Relaxed structures: I4/mmm In(001) on Cmcm Nb2B3(111)

12 cells of In(001) on 3 of Nb2B3(111), with [1-30] along [11-2]; the film is strained by +3.1% and −1.2% in the plane and −1.8% along its normal. The learned potential PET-MAD placed the film on the substrate, for up to three pairs of terminations. DFT then relaxed up to 6 Å on each side of the interface, with the rest of the substrate held and the rest of the film rigid, and the same atoms of each slab alone.

The interface (B108In60Nb72), relaxed in r2SCAN+rVV10:
240
Lattice="3.3456 9.804 0 -13.6348 0 0 0 0 38.4" pbc="T T F"
B -11.554 2.12 7.131
B -7.009 2.12 7.131
B -2.464 2.12 7.131
Nb -9.326 2.944 7.313
Nb -4.781 2.944 7.313
Nb -0.236 2.944 7.313
B -11.557 3.799 7.338
B -7.012 3.799 7.338
B -2.467 3.799 7.338
B -12.678 0.997 7.832
B -8.133 0.997 7.832
B -3.588 0.997 7.832
B -9.286 9.089 7.929
B -4.741 9.089 7.929
B -0.196 9.089 7.929
Nb -10.408 0.219 8.063
Nb -5.863 0.219 8.063
Nb -1.318 0.219 8.063
B -8.115 4.74 8.346
B -3.57 4.74 8.346
B 0.975 4.74 8.346
Nb -10.385 5.405 8.58
Nb -5.84 5.405 8.58
Nb -1.295 5.405 8.58
B -10.404 7.996 8.722
B -5.859 7.996 8.722
B -1.314 7.996 8.722
Nb -8.119 7.284 8.79
Nb -3.574 7.284 8.79
Nb 0.971 7.284 8.79
B -9.183 1.829 9.311
B -4.638 1.829 9.311
B -0.093 1.829 9.311
Nb -11.474 2.704 9.45
Nb -6.929 2.704 9.45
Nb -2.384 2.704 9.45
B -9.187 3.63 9.503
B -4.643 3.63 9.503
B -0.097 3.63 9.503
B -6.921 8.803 10.092
B -2.376 8.803 10.092
B 2.169 8.803 10.092
Nb -9.202 9.723 10.226
Nb -4.657 9.723 10.226
Nb -0.112 9.723 10.226
B -10.271 0.797 10.319
B -5.726 0.797 10.319
B -1.181 0.797 10.319
B -10.27 4.446 10.717
B -5.725 4.446 10.717
B -1.18 4.446 10.717
Nb -7.987 5.181 10.804
Nb -3.442 5.181 10.804
Nb 1.102 5.181 10.804
Nb -10.259 7.001 11.005
Nb -5.714 7.001 11.005
Nb -1.169 7.001 11.005
B -7.995 7.728 11.092
B -3.45 7.728 11.092
B 1.095 7.728 11.092
B -11.342 1.565 11.555
B -6.797 1.565 11.555
B -2.252 1.565 11.555
Nb -9.067 2.448 11.654
Nb -4.522 2.448 11.654
Nb 0.023 2.448 11.654
B -11.341 3.36 11.755
B -6.796 3.36 11.755
B -2.251 3.36 11.755
B -9.064 8.552 12.348
B -4.519 8.552 12.348
B 0.026 8.552 12.348
Nb -6.785 9.454 12.457
Nb -2.241 9.454 12.457
Nb 2.304 9.454 12.457
B -12.403 0.542 12.561
B -7.859 0.542 12.561
B -3.314 0.542 12.561
B -7.859 4.18 12.985
B -3.314 4.18 12.985
B 1.231 4.18 12.985
Nb -10.131 4.902 13.069
Nb -5.586 4.902 13.069
Nb -1.041 4.902 13.069
Nb -7.859 6.74 13.283
Nb -3.314 6.74 13.283
Nb 1.231 6.74 13.283
B -10.131 7.462 13.367
B -5.586 7.462 13.367
B -1.041 7.462 13.367
B -8.932 1.295 13.791
B -4.387 1.295 13.791
B 0.158 1.295 13.791
Nb -11.204 2.188 13.895
Nb -6.659 2.188 13.895
Nb -2.114 2.188 13.895
B -8.932 3.092 14
B -4.387 3.092 14
B 0.158 3.092 14
B -6.659 8.287 14.605
B -2.114 8.287 14.605
B 2.431 8.287 14.605
Nb -8.927 9.194 14.698
Nb -4.384 9.194 14.7
Nb 0.16 9.195 14.697
B -10.008 0.275 14.816
B -5.463 0.275 14.814
B -0.919 0.275 14.816
B -10.004 3.91 15.241
B -5.46 3.91 15.233
B -0.913 3.911 15.238
Nb -7.728 4.644 15.322
Nb -3.181 4.644 15.317
Nb 1.365 4.644 15.322
Nb -10.004 6.47 15.532
Nb -5.459 6.47 15.527
Nb -0.912 6.47 15.529
B -7.738 7.2 15.616
B -3.195 7.202 15.612
B 1.353 7.201 15.615
B -6.536 1.028 16.05
B -11.076 1.03 16.054
B -1.993 1.029 16.05
Nb -4.261 1.925 16.144
Nb 0.286 1.925 16.145
Nb -8.808 1.923 16.151
B -11.081 2.829 16.269
B -6.541 2.829 16.261
B -1.995 2.829 16.261
B -8.815 8.017 16.869
B -4.271 8.02 16.864
B 0.277 8.023 16.867
Nb -6.537 8.913 16.946
Nb -1.99 8.917 16.947
Nb 2.559 8.919 16.949
B -12.167 0.009 17.058
B -7.632 0.011 17.064
B -3.088 0.015 17.065
B -7.623 3.65 17.507
B -12.16 3.659 17.509
B -3.074 3.65 17.498
Nb -9.881 4.406 17.58
Nb -5.338 4.41 17.557
Nb -0.789 4.405 17.573
Nb -7.614 6.176 17.783
Nb -3.069 6.179 17.77
Nb 1.478 6.183 17.783
B -9.896 6.931 17.897
B -5.355 6.926 17.884
B -0.807 6.934 17.879
B -13.234 0.767 18.312
Nb -6.42 1.669 18.337
B -8.68 0.771 18.369
B -4.149 0.776 18.369
Nb -10.963 1.67 18.361
Nb -1.876 1.671 18.353
B 0.411 2.554 18.544
B -8.677 2.535 18.585
B -4.139 2.546 18.551
Nb -4.156 8.643 19.148
Nb 0.379 8.652 19.144
B -6.417 7.78 19.218
B -1.88 7.798 19.209
Nb -8.707 8.643 19.152
B -10.963 7.804 19.267
B -6.411 9.532 19.265
B -1.891 9.55 19.266
B 2.655 9.546 19.265
B -9.778 3.408 19.644
B -5.235 3.425 19.597
B -0.692 3.416 19.651
Nb -12.055 4.09 19.875
Nb -7.495 4.087 19.862
Nb -2.961 4.091 19.851
Nb -0.692 5.936 20.049
B -7.5 6.632 20.037
B -2.962 6.655 20.005
B 1.586 6.655 20.024
Nb -9.779 5.92 20.081
Nb -5.226 5.919 20.061
In 0.397 1.224 20.977
In -2.835 1.247 21.216
In -6.7 0.99 21.309
In -10.322 0.758 21.411
In -0.942 8.37 21.809
In -5.08 3.451 21.98
In -5.104 8.206 22.01
In -9.638 3.562 22.05
In -9.133 8.178 22.064
In -0.612 3.833 22.191
In -2.868 5.849 22.284
In 1.662 5.976 22.323
In -7.117 5.774 22.393
In -1.359 1.582 23.922
In 2.156 8.435 24.1
In -11.812 2.951 24.158
In -9.45 6.002 24.154
In -4.234 9.772 24.345
In -7.773 3.061 24.396
In -7.74 9.55 24.422
In -0.714 6.107 24.509
In -4.623 6.327 24.535
In -1.035 9.43 24.497
In -4.29 2.89 24.652
In -12.842 1.315 26.722
In -9.433 1.315 26.722
In -6.025 1.315 26.722
In -2.616 1.315 26.722
In -9.454 4.583 26.722
In -6.046 4.583 26.722
In -2.637 4.583 26.722
In 0.772 4.583 26.722
In -9.475 7.851 26.722
In -6.067 7.851 26.722
In -2.658 7.851 26.722
In 0.751 7.851 26.722
In -11.147 2.944 29.037
In -7.738 2.944 29.037
In -4.33 2.944 29.037
In -0.921 2.944 29.037
In -11.168 6.212 29.037
In -7.759 6.212 29.037
In -4.351 6.212 29.037
In -0.942 6.212 29.037
In -7.78 9.48 29.037
In -4.372 9.48 29.037
In -0.963 9.48 29.037
In 2.446 9.48 29.037
In -12.841 1.314 31.353
In -9.432 1.314 31.353
In -6.023 1.314 31.353
In -2.615 1.314 31.353
In -9.453 4.582 31.353
In -6.044 4.582 31.353
In -2.636 4.582 31.353
In 0.773 4.582 31.353
In -9.474 7.85 31.353
In -6.065 7.85 31.353
In -2.657 7.85 31.353
In 0.752 7.85 31.353

The strained slab of I4/mmm In(001) alone (In60), relaxed in r2SCAN+rVV10:
60
Lattice="3.3456 9.804 0 -13.6348 0 0 0 0 22.4" pbc="T T F"
In -12.837 1.266 6.505
In -9.425 1.268 6.511
In -6.029 1.281 6.513
In -2.627 1.274 6.508
In -9.442 4.542 6.51
In -6.049 4.544 6.503
In -2.623 4.539 6.504
In 0.783 4.536 6.505
In -9.482 7.807 6.511
In -6.07 7.808 6.506
In -2.651 7.813 6.508
In 0.747 7.811 6.511
In -11.143 2.906 8.854
In -7.736 2.908 8.865
In -4.327 2.914 8.856
In -0.915 2.904 8.857
In -11.172 6.175 8.861
In -7.757 6.178 8.861
In -4.349 6.173 8.851
In -0.942 6.171 8.857
In -7.785 9.442 8.861
In -4.376 9.437 8.859
In -0.969 9.446 8.865
In 2.438 9.447 8.856
In -12.85 1.281 11.212
In -9.441 1.281 11.212
In -6.032 1.281 11.212
In -2.623 1.281 11.212
In -9.462 4.549 11.212
In -6.053 4.549 11.212
In -2.644 4.549 11.212
In 0.764 4.549 11.212
In -9.483 7.817 11.212
In -6.074 7.817 11.212
In -2.666 7.817 11.212
In 0.743 7.817 11.212
In -11.155 2.909 13.527
In -7.746 2.909 13.527
In -4.337 2.909 13.527
In -0.928 2.909 13.527
In -11.176 6.177 13.527
In -7.767 6.177 13.527
In -4.358 6.177 13.527
In -0.95 6.177 13.527
In -7.788 9.445 13.527
In -4.379 9.445 13.527
In -0.971 9.445 13.527
In 2.438 9.445 13.527
In -12.848 1.28 15.843
In -9.44 1.28 15.843
In -6.031 1.28 15.843
In -2.622 1.28 15.843
In -9.461 4.548 15.843
In -6.052 4.548 15.843
In -2.643 4.548 15.843
In 0.765 4.548 15.843
In -9.482 7.815 15.843
In -6.073 7.815 15.843
In -2.664 7.815 15.843
In 0.745 7.815 15.843

The interface (B108In60Nb72), relaxed in r2SCAN+rVV10:
240
Lattice="3.3456 9.804 0 -13.6348 0 0 0 0 38.4" pbc="T T F"
B -9.288 9.119 7.263
B -4.743 9.119 7.263
B -0.198 9.119 7.263
Nb -10.411 0.158 7.434
Nb -5.866 0.158 7.434
Nb -1.321 0.158 7.434
B -12.638 1.003 7.437
B -8.093 1.003 7.437
B -3.548 1.003 7.437
B -8.101 4.772 7.853
B -3.557 4.772 7.853
B 0.988 4.772 7.853
Nb -10.393 5.418 7.888
Nb -5.848 5.418 7.888
Nb -1.303 5.418 7.888
B -10.391 7.975 8.022
B -5.846 7.975 8.022
B -1.301 7.975 8.022
Nb -8.108 7.266 8.13
Nb -3.563 7.266 8.13
Nb 0.982 7.266 8.13
B -9.203 1.873 8.448
B -4.658 1.873 8.448
B -0.113 1.873 8.448
Nb -11.478 2.699 8.731
Nb -6.933 2.699 8.731
Nb -2.388 2.699 8.731
B -9.202 3.643 8.669
B -4.657 3.643 8.669
B -0.112 3.643 8.669
B -6.917 8.809 9.415
B -2.372 8.809 9.415
B 2.173 8.809 9.415
B -10.254 0.809 9.629
B -5.709 0.809 9.629
B -1.164 0.809 9.629
Nb -9.203 9.717 9.57
Nb -4.658 9.717 9.57
Nb -0.113 9.717 9.57
B -10.258 4.442 10.018
B -5.713 4.442 10.018
B -1.168 4.442 10.018
Nb -7.989 5.187 10.148
Nb -3.444 5.187 10.148
Nb 1.101 5.187 10.148
Nb -10.261 6.99 10.319
Nb -5.716 6.99 10.319
Nb -1.171 6.99 10.319
B -7.996 7.73 10.415
B -3.451 7.73 10.415
B 1.094 7.73 10.415
B -11.346 1.573 10.845
B -6.801 1.573 10.845
B -2.256 1.573 10.845
Nb -9.07 2.454 10.932
Nb -4.525 2.454 10.932
Nb 0.02 2.454 10.932
B -11.344 3.361 11.041
B -6.799 3.361 11.041
B -2.254 3.361 11.041
B -9.069 8.551 11.669
B -4.524 8.551 11.669
B 0.021 8.551 11.669
Nb -6.793 9.462 11.775
Nb -2.248 9.462 11.775
Nb 2.297 9.462 11.775
B -12.412 0.541 11.878
B -7.867 0.541 11.878
B -3.322 0.541 11.878
B -7.864 4.166 12.291
B -3.319 4.166 12.291
B 1.226 4.166 12.291
Nb -10.131 4.902 12.376
Nb -5.586 4.902 12.376
Nb -1.041 4.902 12.376
Nb -7.859 6.74 12.59
Nb -3.314 6.74 12.59
Nb 1.231 6.74 12.59
B -10.131 7.462 12.674
B -5.586 7.462 12.674
B -1.041 7.462 12.674
B -8.932 1.295 13.098
B -4.387 1.295 13.098
B 0.158 1.295 13.098
Nb -11.204 2.188 13.202
Nb -6.659 2.188 13.202
Nb -2.114 2.188 13.202
B -8.932 3.092 13.307
B -4.387 3.092 13.307
B 0.158 3.092 13.307
B -6.659 8.287 13.913
B -2.114 8.287 13.913
B 2.431 8.287 13.913
Nb -8.932 9.192 14.018
Nb -4.387 9.192 14.018
Nb 0.158 9.192 14.018
B -10.005 0.28 14.122
B -5.46 0.28 14.122
B -0.915 0.28 14.122
B -10.005 3.917 14.546
B -5.46 3.917 14.546
B -0.915 3.917 14.546
Nb -7.732 4.639 14.63
Nb -3.187 4.639 14.63
Nb 1.357 4.639 14.63
Nb -10.005 6.467 14.829
Nb -5.464 6.465 14.831
Nb -0.917 6.466 14.828
B -7.739 7.199 14.923
B -3.197 7.2 14.918
B 1.35 7.201 14.918
B -11.083 1.035 15.343
B -6.539 1.036 15.344
B -1.993 1.035 15.342
Nb -8.812 1.927 15.442
Nb -4.267 1.927 15.444
Nb 0.281 1.926 15.445
B -11.083 2.831 15.557
B -6.538 2.832 15.559
B -1.995 2.831 15.555
B -8.812 8.012 16.169
B -4.272 8.012 16.162
B 0.276 8.014 16.162
Nb -6.532 8.914 16.262
Nb -1.989 8.915 16.256
Nb 2.559 8.916 16.259
B -12.165 0.006 16.364
B -7.624 0.007 16.361
B -3.08 0.005 16.362
B -12.154 3.656 16.833
B -7.607 3.66 16.838
B -3.065 3.656 16.834
Nb -9.882 4.385 16.914
Nb -5.337 4.384 16.924
Nb -0.793 4.38 16.91
Nb -7.611 6.179 17.081
Nb -3.07 6.179 17.066
Nb 1.478 6.179 17.065
B -9.901 6.926 17.183
B -5.358 6.924 17.189
B -0.813 6.924 17.174
B -13.244 0.766 17.594
B -8.704 0.767 17.587
B -4.16 0.764 17.588
Nb -6.419 1.649 17.668
Nb -1.873 1.649 17.663
Nb -10.963 1.653 17.669
B -8.685 2.559 17.816
B -4.147 2.554 17.823
B 0.405 2.552 17.822
B -1.865 7.751 18.446
Nb -4.15 8.662 18.449
Nb 0.39 8.657 18.448
B -10.957 7.76 18.463
B -6.408 7.755 18.482
Nb -8.701 8.659 18.46
B -6.424 9.511 18.672
B -1.88 9.507 18.677
B 2.667 9.518 18.661
B -9.772 3.345 19.062
B -5.236 3.331 19.094
B -0.68 3.336 19.071
Nb -12.045 4.105 19.198
Nb -7.499 4.103 19.216
Nb -2.948 4.101 19.198
B -7.493 6.66 19.33
B -2.953 6.665 19.294
B 1.585 6.668 19.297
Nb -9.775 5.982 19.379
Nb -5.214 5.985 19.397
Nb -0.678 5.979 19.368
B -1.774 0.521 19.744
B -10.864 0.514 19.761
B -6.309 0.5 19.776
Nb -13.137 1.332 19.885
Nb -8.598 1.347 19.863
Nb -4.046 1.325 19.87
B -10.877 2.22 19.973
B -6.317 2.181 19.992
B -1.781 2.219 19.959
In -0.666 8.318 21.27
In -9.44 8.185 21.359
In -4.709 8.445 21.358
In -4.844 3.804 21.542
In -0.556 3.843 21.527
In -9.774 3.858 21.514
In -2.766 6.066 21.611
In 1.694 6.122 21.619
In -7.228 5.992 21.673
In -1.441 0.266 22.114
In -10.522 0.471 22.181
In -7.398 2.199 22.469
In -4.655 1.004 22.891
In -12.861 1.926 23.439
In -6.139 7.799 24.031
In -2.852 8.386 24.001
In 0.757 8.003 24.119
In -9.125 4.978 24.234
In -5.841 4.554 24.264
In 1.062 4.878 24.313
In -2.388 5.056 24.319
In -9.402 8.3 24.341
In -2.311 1.827 24.479
In -9.332 1.649 24.617
In -10.944 0.052 26.547
In -7.536 0.052 26.547
In -4.127 0.052 26.547
In -0.718 0.052 26.547
In -10.965 3.321 26.547
In -7.557 3.321 26.547
In -4.148 3.321 26.547
In -0.739 3.321 26.547
In -10.986 6.588 26.547
In -7.578 6.588 26.547
In -4.169 6.588 26.547
In -0.76 6.588 26.547
In -12.658 1.681 28.862
In -9.249 1.681 28.862
In -5.841 1.681 28.862
In -2.432 1.681 28.862
In -9.271 4.949 28.862
In -5.862 4.949 28.862
In -2.453 4.949 28.862
In 0.955 4.949 28.862
In -9.292 8.217 28.862
In -5.883 8.217 28.862
In -2.474 8.217 28.862
In 0.934 8.217 28.862
In -10.943 0.051 31.177
In -7.535 0.051 31.177
In -4.126 0.051 31.177
In -0.717 0.051 31.177
In -10.964 3.319 31.177
In -7.556 3.319 31.177
In -4.147 3.319 31.177
In -0.738 3.319 31.177
In -10.985 6.587 31.177
In -7.577 6.587 31.177
In -4.168 6.587 31.177
In -0.759 6.587 31.177

The interface (B108In60Nb72), relaxed in r2SCAN+rVV10:
240
Lattice="3.3456 9.804 0 -13.6348 0 0 0 0 38.4" pbc="T T F"
B -8.088 4.784 7.264
B -3.543 4.784 7.264
B 1.002 4.784 7.264
Nb -10.368 5.443 7.32
Nb -5.823 5.443 7.32
Nb -1.278 5.443 7.32
Nb -8.107 7.242 7.525
Nb -3.562 7.242 7.525
Nb 0.983 7.242 7.525
B -10.375 7.898 7.612
B -5.83 7.898 7.612
B -1.285 7.898 7.612
B -9.194 3.589 8.008
B -4.649 3.589 8.008
B -0.104 3.589 8.008
B -9.143 1.854 8.06
B -4.599 1.854 8.06
B -0.054 1.854 8.06
Nb -11.476 2.752 8.205
Nb -6.931 2.752 8.205
Nb -2.386 2.752 8.205
B -6.928 8.832 8.671
B -2.383 8.832 8.671
B 2.162 8.832 8.671
B -10.279 0.81 8.837
B -5.734 0.81 8.837
B -1.19 0.81 8.837
Nb -9.206 9.734 8.946
Nb -4.661 9.734 8.946
Nb -0.116 9.734 8.946
B -10.259 4.448 9.437
B -5.714 4.448 9.437
B -1.169 4.448 9.437
Nb -7.992 5.194 9.558
Nb -3.447 5.194 9.558
Nb 1.098 5.194 9.558
Nb -10.267 6.977 9.756
Nb -5.722 6.977 9.756
Nb -1.177 6.977 9.756
B -7.988 7.742 9.807
B -3.443 7.742 9.807
B 1.102 7.742 9.807
B -11.325 1.564 10.239
B -6.78 1.564 10.239
B -2.236 1.564 10.239
Nb -9.071 2.452 10.366
Nb -4.526 2.452 10.366
Nb 0.019 2.452 10.366
B -11.34 3.357 10.451
B -6.795 3.357 10.451
B -2.25 3.357 10.451
B -9.073 8.559 11.046
B -4.528 8.559 11.046
B 0.017 8.559 11.046
Nb -6.796 9.466 11.144
Nb -2.252 9.466 11.144
Nb 2.293 9.466 11.144
B -12.414 0.541 11.253
B -7.869 0.541 11.253
B -3.324 0.541 11.253
B -7.871 4.168 11.698
B -3.326 4.168 11.698
B 1.219 4.168 11.698
Nb -10.143 4.91 11.787
Nb -5.598 4.91 11.787
Nb -1.053 4.91 11.787
Nb -7.871 6.744 11.993
Nb -3.326 6.744 11.993
Nb 1.219 6.744 11.993
B -10.142 7.483 12.077
B -5.597 7.483 12.077
B -1.053 7.483 12.077
B -8.932 1.295 12.499
B -4.387 1.295 12.499
B 0.158 1.295 12.499
Nb -11.204 2.188 12.603
Nb -6.659 2.188 12.603
Nb -2.114 2.188 12.603
B -8.932 3.092 12.708
B -4.387 3.092 12.708
B 0.158 3.092 12.708
B -6.659 8.287 13.314
B -2.114 8.287 13.314
B 2.431 8.287 13.314
Nb -8.932 9.192 13.419
Nb -4.387 9.192 13.419
Nb 0.158 9.192 13.419
B -10.005 0.28 13.523
B -5.46 0.28 13.523
B -0.915 0.28 13.523
B -10.005 3.917 13.947
B -5.46 3.917 13.947
B -0.915 3.917 13.947
Nb -7.732 4.639 14.031
Nb -3.187 4.639 14.031
Nb 1.357 4.639 14.031
Nb -10.005 6.477 14.245
Nb -5.46 6.477 14.245
Nb -0.915 6.477 14.245
B -7.732 7.199 14.329
B -3.188 7.199 14.329
B 1.357 7.199 14.329
B -11.077 1.041 14.739
B -6.53 1.042 14.748
B -1.989 1.041 14.745
Nb -8.806 1.935 14.845
Nb -4.265 1.933 14.847
Nb 0.283 1.935 14.845
B -11.081 2.834 14.955
B -6.534 2.833 14.962
B -1.992 2.831 14.96
B -8.811 8.025 15.556
B -4.264 8.025 15.552
B 0.281 8.025 15.562
Nb 2.554 8.923 15.648
B -12.16 0.015 15.75
Nb -6.53 8.925 15.653
Nb -1.985 8.925 15.654
B -7.611 0.018 15.752
B -3.068 0.015 15.76
B -12.156 3.654 16.221
B -7.604 3.656 16.231
B -3.068 3.651 16.223
Nb -9.883 4.388 16.298
Nb -5.341 4.382 16.301
Nb -0.799 4.385 16.298
Nb -7.615 6.204 16.516
Nb -3.064 6.202 16.503
Nb 1.48 6.201 16.515
B -9.894 6.931 16.603
B -5.347 6.936 16.594
B -0.792 6.927 16.604
B -13.233 0.782 16.979
B -8.68 0.783 16.989
B -4.136 0.78 16.996
Nb -10.954 1.663 17.061
Nb -6.409 1.666 17.095
Nb -1.868 1.664 17.079
B -8.678 2.576 17.207
B -4.146 2.577 17.22
B 0.397 2.581 17.208
B -10.966 7.763 17.815
B -6.421 7.773 17.807
B -1.862 7.764 17.806
Nb -8.683 8.677 17.875
Nb -4.134 8.674 17.863
Nb 0.409 8.67 17.886
B -6.427 9.562 17.996
B -1.879 9.555 18.007
B 2.654 9.562 17.992
B -9.76 3.367 18.475
B -0.678 3.387 18.53
Nb -12.035 4.123 18.547
B -5.21 3.381 18.568
Nb -7.496 4.116 18.586
Nb -2.957 4.114 18.559
Nb -0.683 5.947 18.798
Nb -9.773 5.967 18.799
Nb -5.228 5.967 18.751
B -2.954 6.702 18.835
B -7.509 6.707 18.885
B 1.596 6.673 18.94
Nb -13.115 1.356 19.239
B -10.838 0.544 19.316
B -6.278 0.542 19.347
Nb -8.572 1.377 19.287
Nb -4.022 1.367 19.269
B -10.86 2.253 19.325
B -1.743 0.551 19.372
B -6.251 2.263 19.406
B -1.732 2.269 19.388
B -4.059 7.614 19.947
B -8.557 7.615 20.034
B 0.543 7.586 20.006
Nb 2.787 8.476 20.048
Nb -1.786 8.428 20.066
Nb -6.305 8.471 20.06
B -8.559 9.299 20.21
B -4.035 9.293 20.177
B 0.534 9.274 20.232
In -10.022 3.823 20.969
In 0.189 3.611 21.13
In -3.312 5.709 21.138
In -6.917 5.694 21.159
In -7.114 2.769 21.627
In -2.754 2.941 21.583
In -0.501 6.343 21.909
In -9.779 6.54 22.017
In -9.745 0.877 22.052
In -4.175 0.474 22.224
In -13.012 0.636 22.222
In -3.475 8.83 22.605
In 1.578 8.515 22.748
In -6.158 7.767 23.133
In -11.417 2.688 23.816
In -5.16 2.604 23.914
In -4.466 5.476 23.964
In 1.758 5.643 24.02
In -8.195 4.801 24.134
In -1.435 4.448 24.152
In -1.614 1.342 24.291
In -8.71 8.327 24.3
In -1.212 7.961 24.42
In -8.146 1.289 24.461
In -9.969 3.009 26.527
In -6.561 3.009 26.527
In -3.152 3.009 26.527
In 0.257 3.009 26.527
In -9.99 6.277 26.527
In -6.582 6.277 26.527
In -3.173 6.277 26.527
In 0.236 6.277 26.527
In -10.011 9.545 26.527
In -6.603 9.545 26.527
In -3.194 9.545 26.527
In 0.215 9.545 26.527
In -11.662 1.369 28.842
In -8.253 1.369 28.842
In -4.845 1.369 28.842
In -1.436 1.369 28.842
In -11.683 4.637 28.842
In -8.274 4.637 28.842
In -4.866 4.637 28.842
In -1.457 4.637 28.842
In -8.296 7.905 28.842
In -4.887 7.905 28.842
In -1.478 7.905 28.842
In 1.931 7.905 28.842
In -9.968 3.007 31.158
In -6.559 3.007 31.158
In -3.151 3.007 31.158
In 0.258 3.007 31.158
In -9.989 6.275 31.158
In -6.58 6.275 31.158
In -3.172 6.275 31.158
In 0.237 6.275 31.158
In -10.01 9.543 31.158
In -6.601 9.543 31.158
In -3.193 9.543 31.158
In 0.216 9.543 31.158
